Relaxed crystal structures

Ba2MgFe2B2P4O18 (P1), relaxed in r2SCAN+U:
{"group": "P1", "cell": {"a": 5.329, "b": 8.154, "c": 8.214, "alpha": 89.59, "beta": 87.66, "gamma": 80.48}, "sites": [["Ba", "1a", 0, 0, 0], ["Ba", "1a", 0.4444, 0.2388, 0.6248], ["Mg", "1a", 0.4607, 0.3186, 0.102], ["Fe", "1a", 0.2207, 0.6213, 0.3102], ["Fe", "1a", 0.9804, 0.9219, 0.52], ["B", "1a", 0.6078, 0.6641, 0.0547], ["B", "1a", 0.8362, 0.5755, 0.5726], ["P", "1a", 0.4982, 0.9347, 0.2516], ["P", "1a", 0.5194, 0.8225, 0.7483], ["P", "1a", 0.9257, 0.4184, 0.8805], ["P", "1a", 0.9403, 0.3085, 0.3673], ["O", "1a", 0.174, 0.3156, 0.9337], ["O", "1a", 0.1976, 0.3664, 0.3227], ["O", "1a", 0.2402, 0.8741, 0.2873], ["O", "1a", 0.274, 0.9292, 0.6962], ["O", "1a", 0.4566, 0.5595, 0.1284], ["O", "1a", 0.4553, 0.0712, 0.1212], ["O", "1a", 0.4573, 0.7682, 0.9256], ["O", "1a", 0.5909, 0.6614, 0.6452], ["O", "1a", 0.6142, 0.987, 0.4029], ["O", "1a", 0.6896, 0.7868, 0.1701], ["O", "1a", 0.7108, 0.3147, 0.889], ["O", "1a", 0.7354, 0.9251, 0.7432], ["O", "1a", 0.7555, 0.4555, 0.455], ["O", "1a", 0.8093, 0.2576, 0.2219], ["O", "1a", 0.855, 0.5811, 0.9803], ["O", "1a", 0.9844, 0.4689, 0.701], ["O", "1a", 0.9907, 0.1713, 0.4977], ["O", "1a", 0.9929, 0.6785, 0.4988]]}

Ba3FeSbO7 (I4mm), relaxed in r2SCAN+U:
{"group": "I4mm", "cell": {"a": 4.035, "c": 22.275}, "sites": [["Ba", "2a", 0, 0, 0], ["Ba", "2a", 0, 0, 0.1688], ["Ba", "2a", 0, 0, 0.37], ["Fe", "2a", 0, 0, 0.574], ["Sb", "2a", 0, 0, 0.777], ["O", "2a", 0, 0, 0.486], ["O", "2a", 0, 0, 0.6914], ["O", "2a", 0, 0, 0.8661], ["O", "4b", 0, 0.5, 0.0839], ["O", "4b", 0, 0.5, 0.2811]]}

Ba3FeSbO7 (Cmcm), relaxed in r2SCAN+U:
{"group": "Cmcm", "cell": {"a": 5.755, "b": 21.477, "c": 5.755}, "sites": [["Ba", "4c", 0, 0.7499, 0.25], ["Ba", "4c", 0, 0.5653, 0.25], ["Ba", "4c", 0, 0.934, 0.25], ["Fe", "4c", 0, 0.3489, 0.25], ["Sb", "4c", 0, 0.1557, 0.25], ["O", "4c", 0, 0.248, 0.25], ["O", "4c", 0, 0.4396, 0.25], ["O", "4c", 0, 0.0617, 0.25], ["O", "16h", 0.2537, 0.3454, 0.503]]}

Ag3FeV2O8 (C2/c), relaxed in r2SCAN+U:
{"group": "C2/c", "cell": {"a": 9.834, "b": 5.068, "c": 14.479, "beta": 95.15}, "sites": [["Ag", "4e", 0, 0.0375, 0.25], ["Ag", "8f", 0.1575, 0.444, 0.6484], ["Fe", "4a", 0, 0, 0], ["V", "8f", 0.1674, 0.4645, 0.8972], ["O", "8f", 0.0562, 0.1914, 0.8851], ["O", "8f", 0.1094, 0.3227, 0.4751], ["O", "8f", 0.1658, 0.1398, 0.0734], ["O", "8f", 0.1647, 0.3708, 0.2952]]}
